Relaxed surfaces of RbCl5Zr4 (P2/c)

Miller indices refer to the conventional cell with roughly a = 24.6 Å, b = 6.7 Å, c = 6.1 Å, beta = 94.8°. A slab's termination, or an adsorbate's site, needn't be the most stable one. Unless it was free, the lattice is the bulk crystal's, which may come from another functional.

A (22-1) slab (80 Cl, 16 Rb and 64 Zr atoms), relaxed in r2SCAN+rVV10 with the first 60 atoms held:
160
Lattice="13.9138 0 0 5.1662 24.7942 0 0 0 29.0042" pbc="T T F"
Cl 3.465 10.988 12.375
Cl 6.942 10.989 12.375
Cl 10.421 10.989 12.376
Cl 13.9 10.987 12.375
Cl 6.91 20.077 12.539
Cl 13.856 20.081 12.543
Cl 10.386 20.084 12.557
Cl 17.353 20.079 12.551
Rb 0.817 1.9 12.734
Cl 7.774 1.854 12.744
Cl 5.984 23.517 13.368
Rb 12.941 23.471 13.378
Cl 3.372 5.287 13.555
Cl 6.847 5.294 13.573
Cl 10.319 5.291 13.561
Cl 13.815 5.29 13.569
Cl 3.337 14.382 13.735
Cl 6.816 14.382 13.737
Cl 10.292 14.383 13.736
Cl 13.771 14.383 13.737
Cl 12.07 2.142 14.19
Rb 5.113 2.189 14.181
Zr 1.628 7.177 14.176
Zr 5.101 7.181 14.172
Zr 8.582 7.182 14.176
Zr 12.061 7.176 14.171
Zr 5.07 16.269 14.345
Zr 8.548 16.271 14.348
Zr 12.025 16.27 14.345
Zr 15.507 16.269 14.347
Zr 3.365 9.679 14.659
Zr 6.843 9.679 14.658
Zr 10.324 9.677 14.659
Zr 13.801 9.677 14.656
Zr 6.807 18.771 14.828
Zr 10.289 18.772 14.833
Zr 13.767 18.766 14.828
Zr 17.248 18.767 14.832
Cl 10.279 23.805 14.814
Rb 17.236 23.759 14.823
Cl 5.099 11.566 15.269
Cl 8.578 11.564 15.267
Cl 12.057 11.564 15.268
Cl 15.533 11.565 15.267
Cl 5.064 20.66 15.45
Cl 8.534 20.658 15.435
Cl 12.03 20.656 15.444
Cl 15.502 20.654 15.431
Cl 2.452 2.431 15.636
Rb 9.409 2.477 15.627
Rb 7.618 24.048 16.27
Cl 14.575 24.094 16.261
Cl 11.963 5.864 16.447
Cl 1.525 5.871 16.465
Cl 4.997 5.868 16.453
Cl 8.493 5.867 16.461
Cl 4.97 14.96 16.629
Cl 8.449 14.96 16.63
Cl 11.928 14.959 16.628
Cl 15.408 14.959 16.629
Cl 10.429 14.136 6.906
Cl 13.883 15.997 6.873
Cl 3.434 13.985 7.016
Cl 6.937 13.81 7.363
Zr 11.977 15.282 8.549
Zr 15.783 15.264 8.528
Cl 8.904 1.038 8.619
Zr 5.177 15.275 8.56
Zr 8.702 15.286 8.56
Zr 13.909 17.643 8.981
Zr 6.938 17.647 9.178
Zr 17.344 17.644 9.174
Zr 10.453 17.668 9.206
Rb 14.231 22.856 9.266
Cl 5.178 19.637 9.521
Cl 12.227 19.598 9.514
Cl 15.594 19.618 9.535
Cl 5.176 7.646 9.637
Cl 8.682 19.612 9.551
Rb 6.028 1.438 9.872
Cl 8.669 5.039 10.157
Cl 12.127 5.029 10.159
Cl 1.66 4.966 10.277
Cl 2.491 0.503 10.418
Rb 5.116 23.155 10.426
Cl 5.162 4.67 10.635
Cl 11.49 23.114 10.593
Cl 5.166 13.868 10.726
Cl 8.603 13.868 10.72
Cl 12.107 13.851 10.677
Cl 15.59 13.859 10.672
Rb 10.428 2.093 11.138
Zr 3.383 6.579 11.295
Zr 6.967 6.578 11.296
Zr 10.408 6.624 11.295
Zr 13.846 6.624 11.312
Zr 13.841 15.726 11.411
Zr 3.408 15.701 11.49
Zr 6.89 15.717 11.5
Zr 10.368 15.692 11.492
Cl 16.14 23.637 11.705
Zr 8.661 9.03 11.843
Zr 12.142 9.046 11.818
Zr 5.204 9.082 11.755
Zr 15.64 9.03 11.857
Zr 5.149 18.196 11.934
Zr 8.644 18.192 11.937
Zr 12.117 18.201 11.911
Zr 15.591 18.205 11.921
Rb 8.822 22.927 12.102
Rb 13.527 3.02 16.902
Zr 6.758 7.743 17.083
Zr 10.232 7.746 17.093
Zr 3.286 7.752 17.07
Zr 13.705 7.755 17.067
Zr 6.709 16.917 17.147
Zr 10.207 16.902 17.186
Zr 13.688 16.918 17.161
Zr 17.145 16.865 17.249
Cl 6.209 2.311 17.3
Zr 5.027 10.246 17.514
Zr 15.459 10.231 17.504
Zr 11.981 10.255 17.512
Zr 8.508 10.221 17.593
Zr 8.503 19.323 17.692
Zr 11.941 19.323 17.709
Zr 5.053 19.368 17.71
Zr 15.382 19.37 17.709
Rb 11.921 23.855 17.866
Cl 3.269 12.079 18.278
Cl 6.759 12.089 18.332
Cl 10.242 12.097 18.327
Cl 13.746 12.079 18.284
Cl 10.859 2.833 18.411
Cl 17.187 21.277 18.369
Cl 0.778 0.651 18.586
Rb 3.319 2.793 18.578
Cl 6.776 20.981 18.727
Cl 10.223 20.918 18.845
Cl 13.68 20.909 18.847
Rb 16.321 24.509 19.132
Cl 17.173 18.301 19.367
Cl 3.257 6.31 19.484
Cl 6.755 6.33 19.469
Cl 10.122 6.35 19.49
Cl 13.667 6.335 19.453
Rb 8.118 3.091 19.738
Zr 5.005 8.303 19.83
Zr 11.896 8.279 19.798
Zr 15.411 8.3 19.826
Zr 8.44 8.304 20.024
Cl 8.278 0.116 20.385
Zr 3.259 10.673 20.444
Zr 13.647 10.661 20.444
Zr 6.566 10.684 20.476
Zr 10.372 10.666 20.455
Cl 15.412 12.138 21.641
Cl 5.002 11.962 21.988
Cl 8.466 9.951 22.131
Cl 11.92 11.811 22.098
